Relaxed structures: amorphous Si50P28Ti15B7 oxide

A learned potential made each cell by melting and quenching, and DFT then relaxed it at 0 K.

A cell of the glass, with its volume free (B3O69P9Si16Ti5), relaxed in r2SCAN+rVV10:
102
Lattice="10.8943 0 0 0 10.8943 0 0 0 10.8943" pbc="T T T"
O 9.92 6.603 0.008
O 9.855 0.432 0.259
O 7.021 2.873 0.328
O 2.689 5.122 0.377
O 1.703 10.394 0.379
Ti 0.667 1.001 0.521
P 10.654 7.769 0.453
O 5.098 9.657 0.879
O 7.331 10.866 0.991
P 6.909 6.061 1.06
O 5.159 1.301 1.178
O 1.016 7.502 1.338
Ti 5.294 3.164 1.449
O 8.1 5.139 1.402
O 9.706 8.723 1.368
P 5.793 10.81 1.418
O 5.642 5.497 1.569
O 7.309 7.439 1.659
Si 2.546 4.743 1.936
O 0.732 1.739 2.154
O 1.017 4.318 2.243
O 9.48 3.182 2.331
O 3.723 3.723 2.41
Si 8.561 8.162 2.412
Si 8.106 3.957 2.56
O 6.705 3.208 2.687
O 2.912 6.189 2.702
Si 1.957 7.522 2.669
O 2.85 8.859 2.676
Si 0.129 3.086 2.834
O 5.956 10.802 3.004
O 3.36 0.615 3.218
O 7.877 9.326 3.295
O 9.345 7.204 3.427
Si 2.616 10.143 3.65
O 1.011 10.294 3.781
O 8.217 4.737 4.028
O 1.023 7.395 3.977
P 6.734 10.019 4.118
B 3.611 1.604 4.158
O 4.873 2.146 4.318
O 5.794 5.466 4.284
O 0.117 3.06 4.453
O 2.239 4.654 4.645
Si 10.44 7.601 4.572
O 5.751 8.864 4.556
Ti 3.852 5.419 4.713
B 0.183 10.232 4.871
O 2.623 1.988 4.997
P 7.04 5.005 4.995
O 10.251 9.15 5.02
O 3.261 9.718 5.078
O 7.207 10.888 5.177
O 3.835 7.131 5.273
Si 4.385 8.638 5.493
Ti 1.49 3.282 5.621
Si 5.243 2.891 5.723
O 6.752 3.642 5.708
O 0.224 0.335 5.79
O 10.145 6.66 5.822
O 7.555 6.149 5.89
O 4.284 4.167 6.016
O 5.109 1.707 6.8
Si 8.934 6.321 6.829
O 0.974 4.591 6.889
O 4.652 8.902 7.037
O 9.105 4.808 7.305
Ti 10.827 0.635 7.53
O 1.484 2.024 7.478
O 7.137 9.295 7.577
O 9.793 2.178 7.697
O 9.635 10.153 7.731
O 8.881 7.49 7.939
O 6.063 5.961 8.062
Si 5.659 9.289 8.208
Si 9.608 3.66 8.293
Si 8.576 9.068 8.258
Si 5.038 1.399 8.374
P 1.213 4.994 8.365
O 1.352 6.405 8.658
O 2.445 4.081 8.798
O 5.398 10.782 8.781
Si 2.202 2.444 8.872
O 6.137 2.514 8.898
O 1.009 10.684 8.921
O 3.627 1.731 9.03
O 10.891 4.255 9.102
P 5.69 6.573 9.327
O 8.376 3.55 9.365
O 5.608 8.125 9.366
O 2.77 8.902 9.476
O 7.936 1.106 9.63
P 7.351 2.523 9.827
O 8.379 9.414 9.867
P 1.586 9.623 9.889
O 4.367 6.114 9.97
O 1.33 2.166 10.22
O 0.268 8.706 10.201
O 6.87 6.274 10.411
B 3.889 4.981 10.625
Si 8.411 10.816 10.671
O 4.606 3.833 10.756

A cell of the glass, with its volume free (BO66P9Si16Ti5), relaxed in r2SCAN+rVV10:
97
Lattice="11.1165 0 0 0 11.1165 0 0 0 11.1165" pbc="T T T"
Si 5.851 2.022 0.077
O 10.355 8.692 0.136
O 1.255 10.231 0.068
O 7.004 3.154 0.166
P 6.281 10.258 0.523
O 8.939 4.859 0.639
O 2.488 7.281 0.731
O 7.705 9.806 1.055
O 8.414 7.21 1.164
O 10.802 6.355 1.299
O 4.861 2.023 1.364
P 9.342 6.032 1.519
O 5.26 10.29 1.574
Si 1.262 10.33 1.728
Si 8.125 8.592 2.019
O 10.946 11.03 2.093
O 2.465 0.085 2.332
Ti 1.144 7.086 2.275
O 1.358 8.884 2.401
B 5.236 1.639 2.636
O 0.083 3.962 2.832
O 2.09 5.529 2.816
O 6.575 1.791 2.933
O 9.377 9.039 2.915
O 9.051 5.688 2.972
O 6.897 8.209 3.006
Si 9.98 10.505 3.288
P 1.487 4.278 3.522
O 8.811 0.437 3.627
O 4.417 1.185 3.633
O 2.41 3.159 3.629
Si 3.102 0.286 3.803
O 0.375 7.075 3.937
O 8.897 3.228 4.189
Ti 10.021 4.583 4.152
Ti 7.758 1.783 4.263
O 3.59 9.97 4.514
Si 6.642 8.123 4.572
O 10.943 10.303 4.577
O 1.97 0.768 4.865
O 0.793 4.78 4.89
O 5.056 8.06 4.87
O 7.215 6.665 5.112
O 6.364 2.97 5.388
O 2.654 7.809 5.353
O 7.471 9.233 5.407
Si 0.587 0.27 5.502
P 3.822 8.799 5.494
O 9.56 5.918 5.64
Ti 1.044 6.857 5.657
O 10.637 1.477 5.772
O 7.373 0.925 6.046
P 8.241 6.359 6.219
P 6.447 2.041 6.566
O 0.177 8.067 6.695
O 9.385 3.512 6.87
O 4.108 9.195 6.9
O 0.827 10.642 6.924
Si 7.981 9.205 6.97
O 5.113 1.549 7.144
Si 10.434 2.314 7.132
O 7.585 5.263 7.068
O 1.599 5.771 7.069
O 8.372 7.57 7.144
O 9.425 9.867 7.279
O 0.755 2.886 7.521
Si 10.992 9.445 7.469
O 7.079 2.737 7.82
Si 8.154 3.952 7.843
O 6.79 9.648 7.909
O 3.995 5.485 8.129
O 9.837 1.515 8.419
O 2.888 1.79 8.421
Si 2.377 5.517 8.42
O 5.576 7.333 8.526
Si 4.399 1.334 8.637
Si 1.65 2.694 8.847
Ti 5.18 9.234 8.797
O 4.521 10.912 8.973
P 5.143 5.99 9.091
O 0.288 9.343 9.051
O 2.055 4.185 9.28
O 8.694 4.175 9.322
O 6.172 4.989 9.343
O 2.066 6.738 9.468
O 5.029 2.236 9.819
O 3.581 8.625 9.916
Si 10.347 1.464 9.965
O 0.772 1.958 9.998
O 10.164 11.033 10.39
O 4.324 6.296 10.461
P 3.095 7.328 10.491
O 6.08 9.313 10.455
P 11.032 9.742 10.506
Si 8.459 3.616 10.824
O 9.465 2.36 10.969
O 6.62 0.57 11.065

A cell of the glass, with its volume free (B3O67P9Si16Ti4), relaxed in r2SCAN+rVV10:
99
Lattice="11.1502 0 0 0 11.1502 0 0 0 11.1502" pbc="T T T"
O 2.097 6.61 0.01
Si 1.138 3.022 0.478
O 4.336 5.394 0.621
Ti 0.184 7.143 0.582
O 8.745 9.209 0.621
O 4.964 2.111 1.058
O 7.632 5.821 1.109
O 0.553 1.743 1.346
O 1.461 4.37 1.325
O 9.699 0.116 1.42
O 11.067 9.296 1.496
O 10.016 6.63 1.719
B 9.608 9.754 1.658
Ti 2.7 5.665 1.77
O 2.339 9.967 2.003
P 10.657 1.018 2.183
Si 8.792 5.689 2.247
O 1.398 7.081 2.229
O 7.28 2.514 2.32
Si 5.844 1.81 2.371
O 9.191 4.156 2.478
P 1.002 9.814 2.546
O 3.668 4.151 2.607
O 4.095 6.947 2.557
O 5.937 0.248 2.744
O 9.138 9.373 2.926
O 0.366 0.065 3.088
O 9.941 1.988 3.063
Si 8.493 2.864 3.383
O 4.787 9.21 3.399
O 8.177 6.268 3.646
O 5.071 2.485 3.716
P 4.209 7.849 3.737
O 0.786 8.948 3.79
P 4.315 3.797 3.893
O 2.024 5.653 3.932
Si 1.384 7.329 3.901
Si 5.766 10.402 4.002
O 5.371 4.892 4.304
O 8.071 1.492 4.496
O 2.879 7.937 4.485
Si 8.721 9.454 4.457
O 7.114 9.695 4.518
O 0.883 3.244 4.743
O 8.045 3.832 4.659
O 5.285 7.308 4.764
O 0.23 6.922 4.945
Si 8.151 5.376 5.011
O 3.366 3.754 5.077
Si 1.835 4.476 5.054
O 9.486 10.727 5.137
O 5.01 11.102 5.218
O 2.632 1.2 5.338
O 9.143 8.241 5.444
P 5.383 5.928 5.542
P 8.95 0.953 5.636
O 10.168 1.818 5.861
O 6.862 5.866 5.932
Ti 0.959 1.75 5.962
O 9.383 5.689 5.969
Si 10.167 7.098 5.973
Si 3.775 0.408 6.15
O 1.502 5.091 6.525
O 4.391 5.75 6.575
O 3.068 10.19 6.724
O 0.791 0.096 6.86
O 8.155 0.719 6.893
O 1.059 8.875 7.034
O 4.285 1.228 7.453
O 1.378 2.676 7.457
O 10.726 7.19 7.5
P 1.712 10.219 7.539
Si 1.068 4.208 7.827
B 0.774 7.776 7.787
O 10.67 4.389 8.299
O 5.904 10.968 8.483
B 4.894 0.713 8.586
Ti 7.721 0.081 8.667
O 1.691 7.308 8.666
O 1.873 10.325 8.984
O 1.922 4.71 9.127
O 8.666 9.595 9.269
O 3.995 6.091 9.421
Si 2.348 6.203 9.593
O 7.939 1.294 9.726
O 4.471 1.139 9.819
Si 10.312 4.506 9.874
O 4.707 3.694 10.032
O 8.706 4.684 10.072
O 6.261 5.616 10.082
O 8.226 7.347 10.175
P 4.816 5.194 10.372
O 10.551 8.298 10.367
P 9.071 8.659 10.369
O 11.044 3.256 10.619
O 10.939 5.831 10.557
Si 7.767 5.854 10.665
Si 4.145 2.315 10.817
O 2.558 2.497 11.065

A cell of the glass, with its volume free (B2O65P8Si16Ti5), relaxed in r2SCAN+rVV10:
96
Lattice="10.8509 0 0 0 10.8509 0 0 0 10.8509" pbc="T T T"
O 6.577 8.313 0.158
Si 9.922 4.016 0.288
P 8.128 8.439 0.3
Si 1.561 7.913 0.43
P 3.322 10.196 0.634
O 2.107 0.273 0.796
O 0.615 4.206 0.799
O 2.994 3.17 0.971
O 2.333 6.797 1.242
Si 0.576 10.526 1.208
O 8.72 1.195 1.363
O 0.748 8.931 1.384
O 8.947 4.05 1.565
O 8.747 8.108 1.581
O 6.454 0.131 1.796
Si 1.77 3.789 1.854
O 3.818 9.92 2.083
P 7.549 0.972 2.313
O 4.696 6.235 2.305
O 0.192 0.288 2.629
Si 3.09 6.347 2.598
O 7.135 2.417 2.74
O 1.123 2.697 2.802
Si 8.098 3.794 2.898
O 2.374 4.917 2.852
O 7.005 4.984 3.057
Si 5.781 5.919 3.468
O 8.246 0.359 3.588
Si 0.994 1.321 3.607
Si 3.762 10.616 3.58
O 2.516 0.737 3.734
O 2.851 7.394 3.801
O 5.029 0.785 4.021
O 6.266 7.326 4.147
O 9.05 3.557 4.16
O 4.829 5.209 4.586
O 9.871 9.243 4.616
O 3.929 9.394 4.569
B 3.42 8.125 4.825
Si 8.574 10.214 4.782
O 0.176 1.706 4.913
O 7.268 9.33 5.104
P 5.262 1.447 5.385
P 7.076 7.771 5.432
O 1.317 9.859 5.415
O 4.508 2.781 5.466
O 6.757 1.741 5.568
Ti 10.284 3.338 5.593
O 8.327 7.051 5.629
O 10.668 5.112 5.692
P 0.159 9.017 5.671
O 0.429 7.54 5.79
Si 4.984 4.334 5.896
O 8.982 0.298 6.09
O 3.577 7.677 6.074
O 6.561 4.238 6.256
O 4.829 0.475 6.478
O 6.108 7.787 6.616
Si 7.344 2.892 6.686
O 8.914 2.951 6.796
Si 0.295 6.204 6.75
O 2.672 1.225 6.959
O 0.824 3.192 6.959
B 3.538 0.199 7.076
O 4.082 4.784 7.11
O 10.272 9.358 7.103
O 1.745 5.965 7.405
P 9.778 10.832 7.383
Ti 4.559 8.376 7.545
O 0.191 0.765 7.621
Si 1.385 1.905 7.672
O 3.396 9.866 7.652
O 6.637 2.348 8.023
O 10.152 6.555 7.972
Si 3.156 5.687 8.1
O 8.872 0.153 8.54
O 3.93 7.037 8.579
O 5.78 9.484 8.719
O 1.841 2.14 9.217
O 2.966 4.768 9.428
O 4.78 2.401 9.565
P 6.333 2.502 9.557
Si 10.047 6.714 9.567
O 8.812 7.724 9.913
Ti 3.141 3.1 10.034
O 6.914 1.145 10.089
O 0.626 7.331 10.119
O 6.885 3.691 10.196
O 9.693 5.295 10.199
O 9.694 2.64 10.272
Ti 6.206 10.061 10.277
Ti 9.053 0.937 10.399
O 8.159 9.949 10.696
O 4.424 10.787 10.69
O 10.604 0.059 10.751
O 2.836 8.903 10.786

A cell of the glass, with its volume free (B2O70P10Si16Ti5), relaxed in r2SCAN+rVV10:
103
Lattice="11.2533 0 0 0 11.2533 0 0 0 11.2533" pbc="T T T"
Si 1.685 10.723 0.138
Si 2.991 6.792 0.319
O 4.601 6.361 0.428
O 0.786 0.832 0.528
O 7.028 6.166 0.499
O 6.696 2.557 0.678
O 5.969 8.511 0.819
O 4.431 1.595 0.954
O 9.605 5.138 0.968
P 5.822 7.086 1.039
O 0.783 4.482 1.448
O 1.644 9.83 1.485
Si 8.137 5.666 1.556
O 2.439 6.922 1.823
O 2.655 3.257 1.943
O 10.653 8.411 2.028
P 10.71 4.921 2.062
Si 3.991 2.482 2.226
P 6.7 3.032 2.168
O 7.57 4.288 2.274
B 1.883 4.298 2.361
O 5.248 3.529 2.471
O 5.814 6.653 2.575
O 8.439 6.853 2.583
Si 0.61 9.324 2.592
O 10.225 3.707 2.886
O 10.877 6.169 2.86
O 7.094 1.923 3.07
Si 9.718 7.677 3.185
O 11.087 10.618 3.324
O 3.925 1.481 3.504
O 2.062 4.981 3.486
O 9.001 9.25 3.61
Ti 2.249 6.909 3.728
O 1.311 8.478 3.768
Si 5.456 7.344 4.013
O 3.884 7.585 4.032
P 9.802 10.412 4.2
O 9.057 0.461 4.281
O 6.257 8.739 4.258
Si 10.189 3.378 4.515
O 0.103 2.288 4.805
O 8.695 2.938 4.844
O 9.936 7.3 4.755
Ti 7.548 1.492 5.04
P 4.229 1.646 5.033
O 10.6 4.746 5.236
O 5.846 6.313 5.206
O 6.79 10.974 5.23
O 5.603 2.198 5.26
O 4.023 0.222 5.572
O 3.071 2.459 5.606
P 6.636 9.483 5.609
O 10.287 9.999 5.59
Si 9.979 6.113 5.818
O 2.062 6.7 5.781
Ti 1.299 1.859 6.079
O 8.407 5.733 6.219
O 7.727 8.853 6.349
O 5.256 9.403 6.408
B 5.429 6.166 6.492
O 0.823 0.236 6.665
O 4.143 5.891 6.838
O 7.796 1.817 6.897
Si 10.958 10.349 7.043
Si 4.404 10.692 6.977
P 2.767 6.61 7.118
O 10.711 6.497 7.161
O 0.954 2.937 7.416
O 6.344 6.224 7.532
P 7.781 5.654 7.629
O 0.154 8.959 7.689
O 9.694 3.208 7.833
O 7.428 4.124 7.829
O 3.09 10.377 7.803
O 5.384 0.371 7.891
O 3.041 7.844 7.919
O 2.026 5.588 8.043
O 9.836 11.014 8.01
P 8.201 2.737 8.063
Si 11.132 3.072 8.623
Ti 10.421 7.644 8.578
O 8.598 6.278 8.693
O 7.482 10.549 9.034
Si 5.971 10.909 9.237
Si 9.03 10.388 9.304
O 7.952 2.204 9.395
Ti 3.332 9.342 9.382
O 5.111 9.539 9.417
O 11.147 1.763 9.512
O 0.286 4.333 9.515
Si 1.274 5.617 9.51
O 9.358 8.826 9.471
O 0.339 6.92 9.734
O 4.939 2.985 10.105
O 0.633 10.385 10.14
Si 11.035 0.519 10.504
O 9.503 0.023 10.608
O 5.876 0.617 10.56
O 2.343 5.557 10.72
O 2.859 8.102 10.668
O 3.097 10.745 10.65
P 5.426 1.995 11.038

A cell of the glass, with its volume free (B3O69P9Si16Ti5), relaxed in r2SCAN+rVV10:
102
Lattice="11.5824 0 0 0 11.5824 0 0 0 11.5824" pbc="T T T"
B 6.863 1.494 0.044
O 1.058 10.166 0.005
O 5.576 1.267 0.278
O 10.831 8.468 0.309
O 3.712 11.415 0.325
O 7.815 0.488 0.438
Si 9.248 8.631 0.505
O 10.265 0.016 0.641
O 10.679 4.323 0.573
P 0.76 8.762 0.621
O 0.945 1.42 0.671
B 4.722 0.479 0.98
O 6.204 7.482 1.411
Si 11.3 0.906 1.622
Si 10.063 3.722 1.96
O 1.135 8.643 2.022
O 8.983 9.005 2.04
O 10.459 2.138 2.143
O 8.475 3.815 2.054
O 4.836 0.363 2.345
O 3.921 6.639 2.609
O 6.09 5.207 2.661
Si 5.532 6.717 2.657
O 6.447 2.223 2.837
O 0.282 11.523 2.768
O 10.481 7.082 2.992
O 10.814 4.454 3.183
P 5.133 1.594 3.34
Ti 7.132 3.977 3.392
Si 9.692 8.427 3.386
O 3.949 2.432 3.49
Si 11.201 5.876 3.815
O 1.21 5.969 3.803
O 5.971 7.535 3.983
O 10.626 9.561 4.022
Ti 2.948 6.277 4.098
Si 0.207 10.644 4.136
O 8.31 5.017 4.439
O 8.52 8.118 4.426
O 6.673 10.027 4.61
O 5.531 0.811 4.661
O 1.548 10.017 4.71
Si 6.997 8.452 4.809
O 6.161 3.659 4.986
O 2.988 7.816 4.99
O 3.787 5.021 5.093
O 4.08 10.206 5.083
O 11.251 0.125 5.297
O 10.615 5.973 5.341
Si 5.491 10.909 5.265
Si 2.793 9.329 5.478
Si 9.202 5.276 5.721
Si 5.099 4.462 5.855
O 9.642 3.78 6.315
O 6.862 8.122 6.377
O 5.793 5.752 6.545
P 0.18 0.557 6.694
O 11.412 2.121 6.663
O 8.434 6.035 6.917
O 5.748 11 6.891
O 1.551 0.271 7.042
O 4.626 3.494 7.117
Si 6.958 6.68 7.103
O 2.651 9.209 7.083
P 10.443 3.104 7.41
O 8.026 0.01 7.613
O 6.251 1.699 7.66
O 10.681 11.565 7.708
P 6.485 0.184 8.004
O 9.388 2.199 8.121
P 5.37 2.896 8.336
O 11.205 3.977 8.319
Si 9.334 0.594 8.354
O 4.673 8.126 8.448
Si 3.141 8.638 8.494
O 6.512 3.901 8.692
O 6.751 6.979 8.679
O 2.243 7.322 8.962
B 5.721 7.71 9.218
O 11.549 8.388 9.223
O 4.52 2.42 9.411
O 6.227 11.336 9.371
O 2.98 9.843 9.577
P 0.877 7.373 9.748
O 9.235 0.336 9.942
O 1.653 1.024 9.984
O 9.216 4.537 9.963
O 0.329 5.963 9.963
Ti 7.502 4.201 10.255
O 10.996 2.223 10.393
Ti 11.048 4.331 10.38
O 5.811 7.951 10.553
O 1.394 3.496 10.745
Ti 2.429 11.067 10.727
P 0.881 2.087 10.798
O 7.382 2.563 11.01
O 6.685 5.494 11.215
O 1.457 7.734 11.236
O 8.76 9.937 11.21
P 9.017 11.427 11.365
Si 6.762 7.072 11.546
O 8.358 7.451 11.502
